Relaxed structures: C2/m TaAs2(20-1) on Pm-3m ScPd3(110)

5 cells of TaAs2(20-1) on 5 of ScPd3(110), with [1-12] along [1-11]; the film is strained by −0.4% and −3.6% in the plane and +1.1% along its normal. The learned potential PET-MAD placed the film on the substrate, for up to three pairs of terminations. DFT then relaxed up to 6 Å on each side of the interface, with the rest of the substrate held and the rest of the film rigid, and the same atoms of each slab alone.

The strained slab of C2/m TaAs2(20-1) alone (60 As and 30 Ta atoms), relaxed in r2SCAN+rVV10:
90
Lattice="3.9657 5.6084 0 -11.8972 11.2168 0 0 0 25.6" pbc="T T F"
As 3.11 5.637 6.723
As -0.063 6.759 6.723
As -3.236 7.88 6.723
As -6.408 9.002 6.723
As -9.581 10.124 6.723
As 0.454 3.586 6.774
As -2.718 4.708 6.774
As -5.891 5.83 6.774
As -5.098 12.56 6.774
As -8.27 13.681 6.774
Ta -1.76 2.398 7.574
Ta -0.966 9.128 7.574
Ta -4.139 10.25 7.574
Ta -7.311 11.372 7.574
Ta -10.484 12.493 7.574
Ta 1.231 5.434 8.681
Ta -1.941 6.556 8.681
Ta -5.114 7.678 8.681
Ta -8.286 8.8 8.681
Ta -7.493 15.53 8.681
As 2.158 3.088 9.267
As -1.015 4.21 9.267
As -4.188 5.332 9.267
As -3.395 12.062 9.267
As -6.567 13.184 9.267
As -0.466 1.072 9.51
As 0.327 7.802 9.51
As -2.846 8.923 9.51
As -6.018 10.045 9.51
As -9.191 11.167 9.51
As 1.343 5.679 11.398
As -1.829 6.801 11.398
As -5.002 7.923 11.398
As -8.174 9.044 11.398
As -7.381 15.774 11.398
As -1.268 3.656 11.623
As -4.44 4.778 11.623
As -3.647 11.508 11.623
As -6.82 12.63 11.623
As -9.993 13.751 11.623
Ta -0.349 1.307 12.24
Ta 0.444 8.037 12.24
Ta -2.729 9.159 12.24
Ta -5.901 10.28 12.24
Ta -9.074 11.402 12.24
Ta 2.635 4.372 13.366
Ta -0.538 5.494 13.366
Ta -3.71 6.616 13.366
Ta -6.883 7.737 13.366
Ta -6.09 14.467 13.366
As 0.382 3.142 13.982
As -2.79 4.264 13.982
As -1.997 10.994 13.982
As -5.17 12.116 13.982
As -8.342 13.237 13.982
As 1.732 6.725 14.202
As -1.44 7.846 14.202
As -4.613 8.968 14.202
As -7.786 10.09 14.202
As -10.958 11.212 14.202
As 2.741 4.593 16.058
As -0.431 5.714 16.058
As -3.604 6.836 16.058
As -6.777 7.958 16.058
As -5.984 14.688 16.058
As 0.114 2.566 16.29
As -3.058 3.687 16.29
As -2.265 10.417 16.29
As -5.438 11.539 16.29
As -8.61 12.661 16.29
Ta 1.841 6.958 16.929
Ta -1.331 8.08 16.929
Ta -4.504 9.201 16.929
Ta -7.676 10.323 16.929
Ta -10.849 11.445 16.929
Ta 0.851 4.387 17.991
Ta -2.322 5.508 17.991
Ta -5.494 6.63 17.991
Ta -4.701 13.36 17.991
Ta -7.874 14.482 17.991
As -1.36 3.2 18.726
As -4.533 4.322 18.726
As -3.74 11.052 18.726
As -6.912 12.174 18.726
As -10.085 13.296 18.726
As 3.111 5.583 18.897
As -0.062 6.705 18.897
As -3.235 7.826 18.897
As -6.407 8.948 18.897
As -9.58 10.07 18.897

The interface (60 As, 75 Pd, 25 Sc and 30 Ta atoms), relaxed in r2SCAN+rVV10:
190
Lattice="3.9657 5.6084 0 -11.8972 11.2168 0 0 0 40.32" pbc="T T F"
Pd -1.981 4.182 6.604
Pd 1.984 4.182 6.604
Pd -9.913 9.791 6.604
Pd -5.947 9.791 6.604
Pd -1.981 9.791 6.604
Sc -3.961 5.601 7.846
Sc 0.005 5.601 7.846
Sc -7.927 11.209 7.846
Sc -3.961 11.209 7.846
Sc -7.927 16.818 7.846
Pd 0.002 2.769 7.907
Pd -7.93 8.377 7.907
Pd -3.964 8.377 7.907
Pd 0.002 8.377 7.907
Pd -7.93 13.986 7.907
Pd -5.948 6.992 9.175
Pd -1.982 6.992 9.175
Pd 1.984 6.992 9.175
Pd -9.914 12.601 9.175
Pd -5.948 12.601 9.175
Pd -1.981 4.202 9.258
Pd 1.985 4.202 9.258
Pd -9.912 9.81 9.258
Pd -5.946 9.81 9.258
Pd -1.981 9.81 9.258
Pd 0.001 0.025 10.614
Sc 0.002 2.805 10.621
Pd -3.965 5.634 10.614
Pd 0.001 5.634 10.614
Sc -7.929 8.414 10.621
Sc -3.964 8.414 10.621
Sc 0.002 8.414 10.621
Pd -7.931 11.242 10.614
Pd -3.965 11.242 10.614
Sc -7.929 14.022 10.621
Pd -1.983 4.206 12.009
Pd 1.983 4.206 12.009
Pd -5.949 7.011 12.009
Pd -1.983 7.011 12.009
Pd 1.983 7.011 12.009
Pd -9.914 9.815 12.009
Pd -5.949 9.815 12.009
Pd -1.983 9.815 12.009
Pd -9.914 12.619 12.009
Pd -5.949 12.619 12.009
Sc 0 0 13.411
Pd 0 2.804 13.411
Sc -3.966 5.608 13.411
Sc 0 5.608 13.411
Pd -7.932 8.413 13.411
Pd -3.966 8.413 13.411
Pd 0 8.413 13.411
Sc -7.932 11.217 13.411
Sc -3.966 11.217 13.411
Pd -7.932 14.021 13.411
Pd -1.961 4.227 14.759
Pd 2.014 4.201 14.788
Pd -5.978 7.016 14.817
Pd -1.973 7.024 14.784
Pd 2.026 7.006 14.787
Pd -9.925 9.812 14.849
Pd -5.985 9.819 14.809
Pd -1.994 9.821 14.829
Pd -9.912 12.608 14.839
Pd -5.976 12.607 14.861
Sc 0.067 8.459 16.115
Sc 0.039 2.792 16.182
Pd -3.954 5.642 16.159
Pd 0.058 5.608 16.155
Sc -8.002 8.385 16.178
Sc -3.984 8.413 16.189
Pd -4.012 11.159 16.237
Sc -7.941 14.005 16.214
Pd -11.871 11.197 16.277
Pd -7.988 11.228 16.294
Pd -1.899 4.234 17.473
Pd 1.986 4.19 17.546
Pd -1.809 7.09 17.506
Pd -6.039 6.946 17.572
Pd 1.989 7.039 17.551
Pd -6.077 9.73 17.573
Pd -1.952 9.792 17.616
Pd -9.909 9.778 17.716
Pd -5.965 12.546 17.688
Pd -9.984 12.616 17.747
Sc -3.729 5.968 18.741
Sc 0.162 5.856 18.913
Sc -4.181 10.815 18.927
Sc 3.955 5.603 19.074
Pd 0.175 8.6 19.084
Sc -8.059 11.116 19.113
Pd -7.967 13.934 19.082
Pd -0.257 2.644 19.2
Pd -7.852 8.312 19.176
Pd -5.081 8.311 19.707
Pd -2.366 8.148 19.972
Pd -1.891 11.118 20.011
Pd 1.805 3.979 20.116
Pd -1.842 4.611 20.073
As -5.862 12.758 20.217
Pd -9.962 9.553 20.6
As -1.065 1.646 21.555
As -3.097 6.197 21.607
As -0.332 8.372 21.588
As -3.69 9.457 21.61
As -6.924 10.297 21.595
As -9.775 11.76 21.607
As 0.19 5.08 21.669
As -6.381 7.338 21.662
As -8.335 15.201 21.748
Ta -4.615 11.763 22.406
Ta -7.536 12.864 22.416
Ta 1.127 2.796 22.506
Ta -5.297 5.035 22.541
Ta -2.066 3.923 22.558
Ta 0.911 6.95 23.515
Ta -2.288 8.056 23.508
Ta 0.152 0.246 23.572
Ta -5.49 9.158 23.562
Ta -8.643 10.341 23.575
As -7.786 7.959 24.135
As 1.862 4.636 24.18
As -1.332 5.757 24.202
As -4.542 6.858 24.201
As -6.878 14.692 24.168
As -0.78 2.574 24.418
As -0.024 9.283 24.416
As -3.229 10.415 24.397
As -6.379 11.521 24.409
As -9.484 12.701 24.421
As 0.214 0.446 26.296
As 1.006 7.184 26.282
As -2.177 8.313 26.274
As -5.356 9.419 26.293
As -8.515 10.548 26.295
As 1.561 4.037 26.506
As -1.612 5.159 26.506
As -4.784 6.281 26.506
As -3.991 13.011 26.506
As -7.164 14.133 26.506
Ta -0.693 2.81 27.122
Ta -3.866 3.932 27.122
Ta -3.073 10.662 27.122
Ta -6.245 11.783 27.122
Ta -9.418 12.905 27.122
Ta 2.291 5.875 28.248
Ta -0.882 6.997 28.248
Ta -4.054 8.118 28.248
Ta -7.227 9.24 28.248
Ta -10.399 10.362 28.248
As 0.038 4.645 28.865
As -3.134 5.767 28.865
As -6.307 6.888 28.865
As -5.514 13.618 28.865
As -8.686 14.74 28.865
As 0.595 1.498 29.084
As -2.578 2.619 29.084
As -1.784 9.349 29.084
As -4.957 10.471 29.084
As -8.13 11.593 29.084
As 2.397 6.095 30.941
As -0.775 7.217 30.941
As -3.948 8.339 30.941
As -7.121 9.46 30.941
As -10.293 10.582 30.941
As -0.23 4.068 31.172
As -3.402 5.19 31.172
As -6.575 6.312 31.172
As -5.782 13.042 31.172
As -8.954 14.164 31.172
Ta 0.704 1.731 31.812
Ta -2.468 2.852 31.812
Ta -1.675 9.582 31.812
Ta -4.848 10.704 31.812
Ta -8.02 11.826 31.812
Ta 0.507 5.89 32.873
Ta -2.666 7.011 32.873
Ta -5.838 8.133 32.873
Ta -9.011 9.255 32.873
Ta -8.218 15.985 32.873
As 1.468 3.582 33.608
As -1.704 4.703 33.608
As -4.877 5.825 33.608
As -4.084 12.555 33.608
As -7.256 13.677 33.608
As -1.199 1.477 33.78
As -0.406 8.207 33.78
As -3.579 9.329 33.78
As -6.751 10.451 33.78
As -9.924 11.572 33.78

The interface (60 As, 75 Pd, 25 Sc and 30 Ta atoms), relaxed in r2SCAN+rVV10:
190
Lattice="3.9657 5.6084 0 -11.8972 11.2168 0 0 0 40.32" pbc="T T F"
Pd -1.98 4.224 6.844
Pd 1.986 4.224 6.844
Pd -5.947 6.996 6.846
Pd -1.982 6.996 6.846
Pd 1.984 6.996 6.846
Pd -9.911 9.833 6.844
Pd -5.946 9.833 6.844
Pd -1.98 9.833 6.844
Pd -9.913 12.605 6.846
Pd -5.947 12.605 6.846
Sc 0.004 0.005 8.121
Sc -3.962 5.613 8.121
Sc 0.004 5.613 8.121
Sc -7.928 11.222 8.121
Sc -3.962 11.222 8.121
Pd 0.004 2.809 8.178
Pd -7.928 8.417 8.178
Pd -3.962 8.417 8.178
Pd 0.004 8.417 8.178
Pd -7.928 14.026 8.178
Pd -1.981 4.211 9.568
Pd 1.984 4.211 9.568
Pd -5.947 7.011 9.567
Pd -1.981 7.011 9.567
Pd 1.985 7.011 9.567
Pd -9.913 9.82 9.568
Pd -5.947 9.82 9.568
Pd -1.981 9.82 9.568
Pd -9.912 12.619 9.567
Pd -5.947 12.619 9.567
Pd 0.001 0.003 10.949
Sc 0.003 2.806 10.921
Pd -3.965 5.612 10.949
Pd 0.001 5.612 10.949
Sc -7.928 8.415 10.921
Sc -3.963 8.415 10.921
Sc 0.003 8.415 10.921
Pd -7.93 11.22 10.949
Pd -3.965 11.22 10.949
Sc -7.928 14.023 10.921
Pd -1.983 4.206 12.322
Pd 1.983 4.206 12.322
Pd -5.949 7.011 12.322
Pd -1.983 7.011 12.322
Pd 1.983 7.011 12.322
Pd -9.914 9.815 12.322
Pd -5.949 9.815 12.322
Pd -1.983 9.815 12.322
Pd -9.914 12.619 12.322
Pd -5.949 12.619 12.322
Sc 0 0 13.724
Pd 0 2.804 13.724
Sc -3.966 5.608 13.724
Sc 0 5.608 13.724
Pd -7.932 8.413 13.724
Pd -3.966 8.413 13.724
Pd 0 8.413 13.724
Sc -7.932 11.217 13.724
Sc -3.966 11.217 13.724
Pd -7.932 14.021 13.724
Pd -1.964 4.215 15.123
Pd -5.973 7 15.117
Pd -1.957 7 15.127
Pd 2.006 6.996 15.14
Pd -9.938 9.819 15.132
Pd -5.979 9.829 15.109
Pd -1.972 9.817 15.114
Pd -5.965 12.619 15.144
Pd 1.981 4.2 15.154
Pd -9.945 12.604 15.154
Sc -3.985 8.412 16.366
Sc -0.005 2.804 16.505
Pd -3.96 5.621 16.491
Pd 0.041 5.598 16.546
Sc -7.965 8.413 16.456
Sc 0.046 8.411 16.463
Pd -7.969 11.237 16.541
Pd -3.99 11.182 16.514
Sc -7.973 14.004 16.488
Pd 3.935 5.563 16.595
Pd -1.955 4.251 17.925
Pd -6.042 7 17.887
Pd -1.946 7.044 17.91
Pd -9.926 9.747 17.923
Pd -6.012 9.769 17.882
Pd -1.976 9.774 17.89
Pd -5.917 12.558 17.938
Pd 2.004 7.027 17.963
Pd -10.022 12.608 18.014
Pd 1.955 4.135 18.058
Sc -4.083 5.676 19.101
Pd -4.033 8.321 19.124
Sc 0.005 5.774 19.209
Sc -8.06 11.137 19.202
Sc -3.949 11.056 19.226
Pd 0.104 8.596 19.35
Sc -7.921 16.696 19.321
Pd -7.864 13.873 19.391
Pd -0.159 2.797 19.526
Pd -7.875 8.404 19.451
As -5.847 12.841 20.464
As -6.375 6.746 21.184
As 2.543 6.663 21.275
As -10.02 11.063 21.346
As -0.64 7.698 21.441
As -3.766 8.957 21.421
As -7.007 9.863 21.394
As -0.072 4.435 21.482
As -3.156 5.663 21.536
As -8.823 14.606 21.472
Ta 0.883 2.184 22.225
Ta -2.318 3.335 22.227
Ta -1.485 10.098 22.21
Ta -7.853 12.293 22.239
Ta -4.716 11.25 22.25
Ta 0.709 6.38 23.313
Ta -2.475 7.524 23.346
Ta -5.643 8.609 23.278
Ta -8.839 9.744 23.337
Ta -8.026 16.478 23.277
As 1.615 4.045 23.929
As -1.543 5.172 23.94
As -4.717 6.29 23.931
As -3.932 13.04 23.917
As -7.111 14.149 23.897
As -0.994 2.02 24.151
As -0.2 8.765 24.168
As -3.387 9.894 24.154
As -6.563 10.979 24.161
As -9.735 12.097 24.172
As 0.803 6.624 26.037
As -5.54 8.867 26.037
As -8.713 9.995 26.047
As -7.925 16.718 26.032
As -2.372 7.744 26.05
As 1.364 3.479 26.256
As -1.809 4.601 26.256
As -4.981 5.723 26.256
As -4.188 12.453 26.256
As -7.361 13.574 26.256
Ta -0.89 2.252 26.872
Ta -0.097 8.982 26.872
Ta -3.27 10.103 26.872
Ta -6.442 11.225 26.872
Ta -9.615 12.347 26.872
Ta 2.094 5.317 27.998
Ta -1.078 6.439 27.998
Ta -4.251 7.56 27.998
Ta -7.424 8.682 27.998
Ta -6.63 15.412 27.998
As -0.158 4.087 28.615
As -3.331 5.208 28.615
As -6.504 6.33 28.615
As -5.71 13.06 28.615
As -8.883 14.182 28.615
As 0.398 0.939 28.834
As 1.191 7.669 28.834
As -1.981 8.791 28.834
As -5.154 9.913 28.834
As -8.326 11.034 28.834
As 2.2 5.537 30.69
As -0.972 6.659 30.69
As -4.145 7.78 30.69
As -7.317 8.902 30.69
As -10.49 10.024 30.69
As -0.427 3.51 30.922
As -3.599 4.632 30.922
As -2.806 11.362 30.922
As -5.979 12.484 30.922
As -9.151 13.605 30.922
Ta 0.507 1.172 31.561
Ta 1.301 7.902 31.561
Ta -1.872 9.024 31.561
Ta -5.045 10.146 31.561
Ta -8.217 11.268 31.561
Ta 0.31 5.331 32.623
Ta -2.863 6.453 32.623
Ta -6.035 7.575 32.623
Ta -9.208 8.696 32.623
Ta -8.415 15.427 32.623
As 1.272 3.023 33.358
As -1.901 4.145 33.358
As -5.074 5.267 33.358
As -4.281 11.997 33.358
As -7.453 13.118 33.358
As 2.57 6.527 33.53
As -0.603 7.649 33.53
As -3.776 8.771 33.53
As -6.948 9.893 33.53
As -10.121 11.014 33.53
